Relaxed structures: Pm-3m TiRu(110) on P-4m2 AlInAs2(100) [zincblende (110)]

2 cells of TiRu(110) on 1 of AlInAs2(100), with [1-10] along [010]; the film is strained by −3.7% and −4.5% in the plane and +3.2% along its normal. The learned potential PET-MAD placed the film on the substrate, for up to three pairs of terminations. DFT then relaxed up to 6 Å on each side of the interface, with the rest of the substrate held and the rest of the film rigid, and the same atoms of each slab alone.

The strained slab of Pm-3m TiRu(110) alone (12 Ru and 12 Ti atoms), relaxed in r2SCAN+rVV10:
24
Lattice="4.1398 0 0 0 5.8982 0 0 0 25.6" pbc="T T F"
Ti 4.118 2.923 7.109
Ti 4.118 5.872 7.109
Ru 2.047 1.448 7.344
Ru 2.047 4.397 7.344
Ti 2.048 2.923 9.41
Ti 2.048 5.872 9.41
Ru 4.118 1.448 9.467
Ru 4.118 4.397 9.467
Ru 2.048 1.448 11.689
Ti 4.118 2.923 11.665
Ru 2.048 4.397 11.689
Ti 4.118 5.872 11.665
Ru 4.118 1.449 13.892
Ti 2.047 2.923 13.917
Ru 4.118 4.398 13.892
Ti 2.047 5.872 13.917
Ru 2.048 1.447 16.117
Ru 2.048 4.396 16.117
Ti 4.117 2.923 16.181
Ti 4.117 5.872 16.181
Ru 4.117 1.446 18.23
Ru 4.117 4.395 18.23
Ti 2.05 2.922 18.425
Ti 2.05 5.871 18.425

The interface (6 Al, 12 As, 6 In, 12 Ru and 12 Ti atoms), relaxed in r2SCAN+rVV10:
48
Lattice="4.1398 0 0 0 5.8982 0 0 0 50.4" pbc="T T F"
As 4.136 1.471 6.908
Al 2.066 2.555 7.651
In 0.002 0.035 9.14
As 2.07 4.321 9.319
As 0 1.577 11.305
Al 2.07 2.933 11.361
In 0 0 13.404
As 2.07 4.297 13.404
As 0 1.601 15.473
Al 2.07 2.949 15.473
In 0 0 17.543
As 2.07 4.297 17.543
As 0 1.601 19.613
Al 2.07 2.949 19.613
In 0 0 21.683
As 2.07 4.297 21.683
As 0 1.601 23.753
Al 2.07 2.949 23.753
As 2.07 4.294 25.831
In 0.001 5.88 25.801
As 0 1.602 27.842
Al 2.07 2.946 27.905
In 0.002 0.243 30.045
As 2.069 4.143 30.084
Ti 2.079 2.527 32.226
Ru 0.009 4.044 32.35
Ti 2.078 5.573 32.261
Ru 0.009 1.111 32.497
Ti 0.009 2.618 34.537
Ru 2.079 4.078 34.516
Ti 0.009 5.554 34.544
Ru 2.079 1.134 34.591
Ru 0.009 1.133 36.797
Ti 2.078 2.607 36.781
Ru 0.009 4.083 36.781
Ti 2.079 5.562 36.778
Ru 2.079 1.138 39.003
Ti 0.008 2.612 39.028
Ru 2.079 4.087 39.003
Ti 0.008 5.561 39.028
Ru 0.009 1.136 41.228
Ru 0.009 4.085 41.228
Ti 2.078 2.612 41.292
Ti 2.078 5.561 41.292
Ru 2.078 1.134 43.341
Ru 2.078 4.083 43.341
Ti 0.011 2.611 43.535
Ti 0.011 5.56 43.535
